Relaxed structures from a DFT study of the aqueous cleavage of the Si-Si bond of Si(OH)-Si under the dimer of a nine-atom cage cut from Si(100) and capped with H (a cluster model of silicon) by HF2⁻; 3 further explicit waters

They can include metastable forms and fragments. Learned potentials proposed many of the starting structures.

The reactants' complex (2 F, 21 H, 4 O and 9 Si atoms, charge -1, singlet), relaxed in B3LYP-D4 in a continuum of water:
36
pbc="F F F"
O -1.632 0.342 -0.985
Si -0.218 -0.318 -0.406
Si 0.136 -0.12 1.918
Si 1.642 -1.888 2.289
Si 0.481 -3.633 1.23
Si 0.02 -2.648 -0.854
Si 2.032 -2.835 -2.059
Si 3.264 -1.057 -1.144
Si 3.65 -1.471 1.138
Si 1.687 0.669 -1.38
F -0.7 3.855 0.655
F -2.09 2.83 2.151
O -4.269 3.041 -1.294
O -1.545 3.039 -1.764
O -3.53 1.171 0.639
H -2.363 0.58 -0.333
H -1.11 -0.365 2.697
H 0.689 1.204 2.307
H 1.92 -2.137 3.731
H -0.768 -3.934 1.985
H 1.266 -4.892 1.108
H -1.155 -3.238 -1.554
H 1.824 -2.605 -3.516
H 2.679 -4.165 -1.887
H 4.55 -0.79 -1.848
H 4.56 -2.643 1.283
H 4.334 -0.295 1.746
H 2.084 1.938 -0.711
H 1.477 0.951 -2.828
H -1.383 3.345 1.408
H -3.31 3.159 -1.513
H -4.554 3.895 -0.938
H -1.517 2.067 -1.636
H -1.195 3.39 -0.912
H -3.934 1.815 0.011
H -3.023 1.744 1.265

The products' complex (2 F, 21 H, 4 O and 9 Si atoms, charge -1, singlet), relaxed in B3LYP-D4 in a continuum of water:
36
pbc="F F F"
O -0.629 1.885 -0.307
Si -1.306 0.699 0.574
Si 0.171 -0.912 1.509
Si -0.432 -2.906 0.41
Si -2.747 -2.659 0.067
Si -2.882 -0.457 -0.741
Si -2.041 -0.428 -2.93
Si 0.195 -1.149 -3.012
Si 0.558 -3.074 -1.712
Si 1.752 0.492 -2.375
F 1.088 3.316 0.772
F -2.074 1.392 1.862
O -0.053 3.28 3.144
O 3.198 1.952 1.455
O 2.038 1.597 4.009
H 0.364 3.351 2.244
H 1.61 -0.584 1.356
H -0.139 -1.057 2.958
H -0.097 -4.114 1.215
H -3.285 -3.65 -0.903
H -3.496 -2.798 1.347
H -4.245 0.138 -0.671
H -2.855 -1.333 -3.788
H -2.136 0.945 -3.498
H 0.496 -1.491 -4.434
H 2.025 -3.296 -1.578
H -0.016 -4.26 -2.408
H 1.337 1.853 -2.798
H 3.043 0.169 -3.042
H 0.108 2.468 0.103
H -0.872 2.782 2.993
H 2.405 2.469 1.144
H 1.983 0.477 -0.912
H 3.153 1.118 0.964
H 1.247 2.15 3.824
H 2.532 1.636 3.16

An intermediate (2 F, 21 H, 4 O and 9 Si atoms, charge -1, singlet), relaxed in B3LYP-D4 in a continuum of water:
36
pbc="F F F"
O -0.68 0.875 -2.156
Si 0.372 0.181 -0.993
Si 2.504 -0.744 -1.43
Si 3.082 -1.657 0.665
Si 2.278 -0.031 2.154
Si 0.083 0.296 1.376
Si -1.117 -1.545 2.201
Si -0.437 -3.208 0.694
Si 1.849 -3.625 1.013
Si -0.768 -1.985 -1.287
F -0.996 4.578 -2.869
F 1.158 1.863 -0.853
O -0.43 3.985 -0.589
O -3.271 1.109 -1.276
O -2.721 3.072 0.534
H -0.467 1.798 -2.372
H 2.489 -1.82 -2.464
H 3.562 0.228 -1.837
H 4.541 -1.935 0.816
H 3.084 1.218 2.023
H 2.362 -0.463 3.58
H -0.454 1.599 1.866
H -2.592 -1.343 2.089
H -0.821 -1.833 3.634
H -1.208 -4.479 0.837
H 2.108 -4.15 2.386
H 2.309 -4.675 0.057
H -0.358 -2.807 -2.472
H -2.262 -1.875 -1.41
H -0.762 4.323 -1.913
H 0.191 3.218 -0.621
H -1.253 3.645 -0.144
H -3.538 0.247 -0.922
H -2.364 0.961 -1.641
H -2.506 2.662 1.385
H -2.968 2.316 -0.059

An intermediate (2 F, 21 H, 4 O and 9 Si atoms, charge -1, singlet), relaxed in B3LYP-D4 in a continuum of water:
36
pbc="F F F"
O 0.888 0.946 2.015
Si -0.288 -0.177 2.317
Si 0.556 -2.361 2.704
Si -0.603 -3.688 1.146
Si -2.671 -2.58 0.966
Si -1.99 -0.347 0.687
Si -1.093 -0.182 -1.48
Si 0.886 -1.431 -1.699
Si 0.433 -3.615 -0.959
Si 2.557 -0.329 -0.429
F -1.628 3.771 -0.089
F -0.973 0.373 3.701
O 0.495 3.42 0.944
O 1.951 3.322 -1.324
O -0.437 3.927 -2.597
H 0.572 2.537 1.384
H 2.034 -2.436 2.567
H 0.19 -2.77 4.09
H -0.744 -5.094 1.624
H -3.474 -3.074 -0.186
H -3.483 -2.754 2.203
H -3.083 0.639 0.923
H -2.166 -0.606 -2.428
H -0.813 1.252 -1.765
H 1.096 -1.583 -3.179
H 1.698 -4.405 -0.888
H -0.461 -4.337 -1.913
H 2.921 0.67 -1.527
H 3.7 -1.303 -0.656
H 1.57 0.603 1.335
H 1.116 3.374 0.165
H -0.716 3.593 0.398
H 2.217 2.398 -1.483
H 1.166 3.481 -1.901
H -0.452 4.849 -2.894
H -0.972 3.916 -1.776
